Relaxed structures: LiLuC2O6

A uniaxial stress strained LiLuC2O6 along [0001]. Positive strain is tensile. The atoms and the rest of the lattice relaxed, so that the only stress is the imposed one.

LiLuC2O6 (R-3), relaxed in rMS-RPBEl (VASP):
{"group": "R-3", "cell": {"a": 4.886, "c": 16.201}, "sites": [["C", "6c", 0, 0, 0.2491], ["Li", "3a", 0, 0, 0], ["Lu", "3b", 0, 0, 0.5], ["O", "18f", 0.0006, 0.7345, 0.7513]]}

LiLuC2O6 (R-3), +0.8% uniaxial strain along [0001], relaxed in r2SCAN (our DFT code):
{"group": "R-3", "cell": {"a": 4.792, "c": 15.74}, "sites": [["C", "6c", 0, 0, 0.2512], ["Li", "3a", 0, 0, 0], ["Lu", "3b", 0, 0, 0.5], ["O", "18f", 0.0078, 0.7358, 0.7495]]}

LiLuC2O6 (R-3), +0.8% uniaxial strain along [0001], relaxed in PBEsol (our DFT code):
{"group": "R-3", "cell": {"a": 4.796, "c": 15.716}, "sites": [["C", "6c", 0, 0, 0.2509], ["Li", "3a", 0, 0, 0], ["Lu", "3b", 0, 0, 0.5], ["O", "18f", 0.0065, 0.7344, 0.7498]]}

LiLuC2O6 (R-3), +0.8% uniaxial strain along [0001], relaxed in r2SCAN+D4 (our DFT code):
{"group": "R-3", "cell": {"a": 4.787, "c": 15.659}, "sites": [["C", "6c", 0, 0, 0.2516], ["Li", "3a", 0, 0, 0], ["Lu", "3b", 0, 0, 0.5], ["O", "18f", 0.0084, 0.7359, 0.7492]]}

LiLuC2O6 (R-3), +0.8% uniaxial strain along [0001], relaxed in rMS-RPBEl (VASP):
{"group": "R-3", "cell": {"a": 4.883, "c": 16.339}, "sites": [["C", "6c", 0, 0, 0.2488], ["Li", "3a", 0, 0, 0], ["Lu", "3b", 0, 0, 0.5], ["O", "18f", 0.0001, 0.7341, 0.2485]]}

LiLuC2O6 (R-3), +1.6% uniaxial strain along [0001], relaxed in r2SCAN (our DFT code):
{"group": "R-3", "cell": {"a": 4.787, "c": 15.865}, "sites": [["C", "6c", 0, 0, 0.2511], ["Li", "3a", 0, 0, 0], ["Lu", "3b", 0, 0, 0.5], ["O", "18f", 0.0074, 0.2722, 0.7497]]}

LiLuC2O6 (R-3), +1.6% uniaxial strain along [0001], relaxed in PBEsol (our DFT code):
{"group": "R-3", "cell": {"a": 4.79, "c": 15.84}, "sites": [["C", "6c", 0, 0, 0.2507], ["Li", "3a", 0, 0, 0], ["Lu", "3b", 0, 0, 0.5], ["O", "18f", 0.0061, 0.7339, 0.75]]}

LiLuC2O6 (R-3), +1.6% uniaxial strain along [0001], relaxed in r2SCAN+D4 (our DFT code):
{"group": "R-3", "cell": {"a": 4.781, "c": 15.783}, "sites": [["C", "6c", 0, 0, 0.2515], ["Li", "3a", 0, 0, 0], ["Lu", "3b", 0, 0, 0.5], ["O", "18f", 0.008, 0.2727, 0.7494]]}

LiLuC2O6 (R-3), +1.6% uniaxial strain along [0001], relaxed in rMS-RPBEl (VASP):
{"group": "R-3", "cell": {"a": 4.879, "c": 16.469}, "sites": [["C", "6c", 0, 0, 0.2486], ["Li", "3a", 0, 0, 0], ["Lu", "3b", 0, 0, 0.5], ["O", "18f", 0.0006, 0.7341, 0.2482]]}

LiLuC2O6 (R-3), +2.4% uniaxial strain along [0001], relaxed in r2SCAN (our DFT code):
{"group": "R-3", "cell": {"a": 4.782, "c": 15.99}, "sites": [["C", "6c", 0, 0, 0.2509], ["Li", "3a", 0, 0, 0], ["Lu", "3b", 0, 0, 0.5], ["O", "18f", 0.0071, 0.7348, 0.7499]]}

LiLuC2O6 (R-3), +2.4% uniaxial strain along [0001], relaxed in PBEsol (our DFT code):
{"group": "R-3", "cell": {"a": 4.785, "c": 15.965}, "sites": [["C", "6c", 0, 0, 0.2505], ["Li", "3a", 0, 0, 0], ["Lu", "3b", 0, 0, 0.5], ["O", "18f", 0.0059, 0.7335, 0.7502]]}

LiLuC2O6 (R-3), +2.4% uniaxial strain along [0001], relaxed in r2SCAN+D4 (our DFT code):
{"group": "R-3", "cell": {"a": 4.776, "c": 15.908}, "sites": [["C", "6c", 0, 0, 0.2513], ["Li", "3a", 0, 0, 0], ["Lu", "3b", 0, 0, 0.5], ["O", "18f", 0.0077, 0.2728, 0.7496]]}

LiLuC2O6 (R-3), +2.4% uniaxial strain along [0001], relaxed in rMS-RPBEl (VASP):
{"group": "R-3", "cell": {"a": 4.876, "c": 16.598}, "sites": [["C", "6c", 0, 0, 0.2483], ["Li", "3a", 0, 0, 0], ["Lu", "3b", 0, 0, 0.5], ["O", "18f", 0.001, 0.734, 0.2479]]}

LiLuC2O6 (R-3), +2.4% uniaxial strain along [0001], other dimensions held, relaxed in r2SCAN (our DFT code):
{"group": "R-3", "cell": {"a": 4.798, "c": 15.99}, "sites": [["C", "6c", 0, 0, 0.2506], ["Li", "3a", 0, 0, 0], ["Lu", "3b", 0, 0, 0.5], ["O", "18f", 0.0058, 0.735, 0.7501]]}

LiLuC2O6 (R-3), +2.4% uniaxial strain along [0001], other dimensions held, relaxed in PBEsol (our DFT code):
{"group": "R-3", "cell": {"a": 4.802, "c": 15.965}, "sites": [["C", "6c", 0, 0, 0.2502], ["Li", "3a", 0, 0, 0], ["Lu", "3b", 0, 0, 0.5], ["O", "18f", 0.0045, 0.7337, 0.7504]]}

LiLuC2O6 (R-3), +2.4% uniaxial strain along [0001], other dimensions held, relaxed in r2SCAN+D4 (our DFT code):
{"group": "R-3", "cell": {"a": 4.793, "c": 15.908}, "sites": [["C", "6c", 0, 0, 0.2511], ["Li", "3a", 0, 0, 0], ["Lu", "3b", 0, 0, 0.5], ["O", "18f", 0.0064, 0.2714, 0.7498]]}

LiLuC2O6 (R-3), +2.4% uniaxial strain along [0001], other dimensions held, relaxed in rMS-RPBEl (VASP):
{"group": "R-3", "cell": {"a": 4.887, "c": 16.598}, "sites": [["C", "6c", 0, 0, 0.2481], ["Li", "3a", 0, 0, 0], ["Lu", "3b", 0, 0, 0.5], ["O", "18f", 0.0019, 0.7351, 0.2478]]}
